Relaxed surfaces of Cr3Se2Te (Cmcm)

Miller indices refer to the conventional cell with roughly a = 3.9 Å, b = 20.1 Å, c = 6.3 Å. A slab's termination, or an adsorbate's site, needn't be the most stable one. Unless it was free, the lattice is the bulk crystal's, which may come from another functional.

A (010) slab (12 Cr, 8 Se and 4 Te atoms, net moment 48 μB), relaxed in r2SCAN+rVV10:
24
Lattice="3.8771 0 0 0 6.2741 0 0 0 33.272" pbc="T T F"
Te 0 1.569 7.111
Cr 1.939 0.039 8.428
Cr 1.939 3.098 8.428
Se 0 4.706 9.367
Se 1.939 1.569 10.614
Cr 0 3.143 11.579
Cr 0 6.268 11.579
Se 1.939 4.706 12.635
Se 0 1.569 13.742
Cr 1.939 0.03 14.782
Cr 1.939 3.107 14.782
Te 0 4.706 16.045
Te 1.939 1.569 17.227
Cr 0 3.167 18.49
Cr 0 6.244 18.49
Se 1.939 4.706 19.53
Se 0 1.569 20.637
Cr 1.939 0.006 21.693
Cr 1.939 3.131 21.693
Se 0 4.706 22.658
Se 1.939 1.569 23.905
Cr 0 3.176 24.844
Cr 0 6.235 24.844
Te 1.939 4.706 26.161

A (150) slab (24 Cr, 16 Se and 8 Te atoms, net moment 96 μB), relaxed in r2SCAN+rVV10:
48
Lattice="6.2741 0 0 0 13.9834 0 0 0 25.6272" pbc="T T F"
Se 4.706 12.504 7.357
Se 4.706 2.074 8.013
Te 1.569 8.437 8.038
Cr 3.176 10.647 8.199
Cr 6.235 10.647 8.199
Te 4.706 5.877 8.61
Cr 3.219 0.108 8.823
Cr 6.192 0.108 8.823
Cr 3.194 3.656 9.406
Cr 6.217 3.656 9.406
Se 1.569 12.157 9.483
Se 1.569 1.65 10.1
Se 4.706 9.784 10.071
Cr 3.159 7.625 10.248
Cr 6.253 7.625 10.248
Te 1.569 5.402 10.858
Se 4.706 13.393 11.039
Cr 0.006 11.329 11.621
Cr 3.131 11.329 11.621
Te 4.706 3.18 11.757
Se 1.569 9.181 11.93
Cr 0.022 0.944 12.407
Cr 3.115 0.944 12.407
Se 4.706 7.036 12.472
Cr 3.16 4.977 13.221
Cr 6.252 4.977 13.221
Se 1.569 12.869 13.155
Se 4.706 10.723 13.697
Te 1.569 2.741 13.87
Cr 3.143 8.575 14.006
Cr 6.268 8.575 14.006
Se 1.569 6.511 14.589
Te 4.706 0.519 14.77
Cr 0.022 12.279 15.38
Cr 3.115 12.279 15.38
Se 4.706 4.271 15.528
Se 1.569 10.12 15.556
Se 4.706 7.747 16.144
Cr 0.057 2.265 16.221
Cr 3.08 2.265 16.221
Cr 0.082 5.813 16.805
Cr 3.055 5.813 16.805
Te 1.569 0.044 17.018
Cr 0.039 9.258 17.428
Cr 3.098 9.258 17.428
Se 1.569 3.847 17.614
Te 4.706 11.467 17.589
Se 1.569 7.401 18.27

A (130) slab (24 Cr, 16 Se and 8 Te atoms, net moment 96 μB), relaxed in r2SCAN+rVV10:
48
Lattice="6.2741 0 0 0 11.6365 0 0 0 26.6613" pbc="T T F"
Te 4.706 7.763 7.026
Se 4.706 0.075 7.265
Se 4.706 3.765 7.252
Cr 3.198 5.663 8.219
Cr 6.213 5.663 8.219
Cr 3.223 9.845 8.311
Cr 6.188 9.845 8.311
Cr 3.212 1.909 8.359
Cr 6.199 1.909 8.359
Te 1.569 7.782 9.25
Se 1.569 0.035 9.307
Se 1.569 3.783 9.262
Se 4.706 1.859 10.631
Te 4.706 5.814 10.592
Se 4.706 9.776 10.619
Cr 0.039 3.724 11.568
Cr 3.098 3.724 11.568
Cr 0.007 11.621 11.646
Cr 3.131 11.621 11.646
Cr 3.148 7.925 11.678
Cr 6.263 7.925 11.678
Se 1.569 1.841 12.719
Te 1.569 5.849 12.751
Se 1.569 9.764 12.751
Te 4.706 3.849 13.911
Se 4.706 7.858 13.942
Se 4.706 11.572 13.91
Cr 0.011 1.774 14.983
Cr 3.126 1.774 14.983
Cr 3.144 9.715 15.015
Cr 6.268 9.715 15.015
Cr 3.176 5.975 15.094
Cr 6.235 5.975 15.094
Se 1.569 7.84 16.03
Se 1.569 11.559 16.043
Te 1.569 3.885 16.069
Te 4.706 1.917 17.412
Se 4.706 5.916 17.399
Se 4.706 9.664 17.354
Cr 0.075 7.79 18.302
Cr 3.062 7.79 18.302
Cr 0.061 4.036 18.442
Cr 3.076 4.036 18.442
Cr 0.086 11.491 18.35
Cr 3.051 11.491 18.35
Se 1.569 5.934 19.409
Se 1.569 9.624 19.396
Te 1.569 1.936 19.635

A (100) slab (36 Cr, 24 Se and 12 Te atoms, net moment 144 μB), relaxed in r2SCAN+rVV10:
72
Lattice="6.2741 0 0 0 20.1579 0 0 0 23.9728" pbc="T T F"
Te 4.706 4.695 6.895
Te 1.569 15.463 6.895
Se 1.569 1.969 7.148
Se 4.706 18.189 7.148
Se 1.569 8.906 7.186
Se 4.706 11.252 7.186
Cr 3.145 6.915 7.437
Cr 6.266 6.915 7.437
Cr 0.008 13.243 7.437
Cr 3.129 13.243 7.437
Cr 0 0 7.594
Cr 3.137 0 7.594
Cr 0.006 3.245 8.846
Cr 3.131 3.245 8.846
Cr 3.143 16.913 8.846
Cr 6.268 16.913 8.846
Cr 0 10.079 8.98
Cr 3.137 10.079 8.98
Se 4.706 1.171 9.239
Te 1.569 5.549 9.169
Se 4.706 7.994 9.191
Se 1.569 12.164 9.191
Te 4.706 14.609 9.169
Se 1.569 18.987 9.239
Te 4.706 4.466 10.925
Te 1.569 15.692 10.925
Se 1.569 2.141 10.968
Se 1.569 9.01 10.966
Se 4.706 11.148 10.966
Se 4.706 18.017 10.968
Cr 0 0 11.123
Cr 3.137 0 11.123
Cr 3.165 6.885 11.108
Cr 6.246 6.885 11.108
Cr 0.028 13.273 11.108
Cr 3.109 13.273 11.108
Cr 0 10.079 12.85
Cr 3.137 10.079 12.85
Cr 0.028 3.194 12.864
Cr 3.109 3.194 12.864
Cr 3.165 16.964 12.864
Cr 6.246 16.964 12.864
Se 4.706 1.069 13.007
Te 1.569 5.613 13.048
Se 4.706 7.938 13.005
Se 1.569 12.22 13.005
Te 4.706 14.545 13.048
Se 1.569 19.089 13.007
Se 1.569 8.908 14.733
Se 4.706 11.25 14.733
Se 1.569 2.085 14.782
Te 4.706 4.53 14.803
Te 1.569 15.628 14.803
Se 4.706 18.073 14.782
Cr 0 0 14.993
Cr 3.137 0 14.993
Cr 3.143 6.834 15.127
Cr 6.268 6.834 15.127
Cr 0.006 13.324 15.127
Cr 3.131 13.324 15.127
Cr 0 10.079 16.378
Cr 3.137 10.079 16.378
Cr 0.008 3.164 16.536
Cr 3.129 3.164 16.536
Cr 3.145 16.994 16.536
Cr 6.266 16.994 16.536
Se 4.706 1.173 16.787
Se 4.706 8.11 16.825
Se 1.569 12.048 16.825
Se 1.569 18.985 16.787
Te 1.569 5.384 17.077
Te 4.706 14.774 17.077
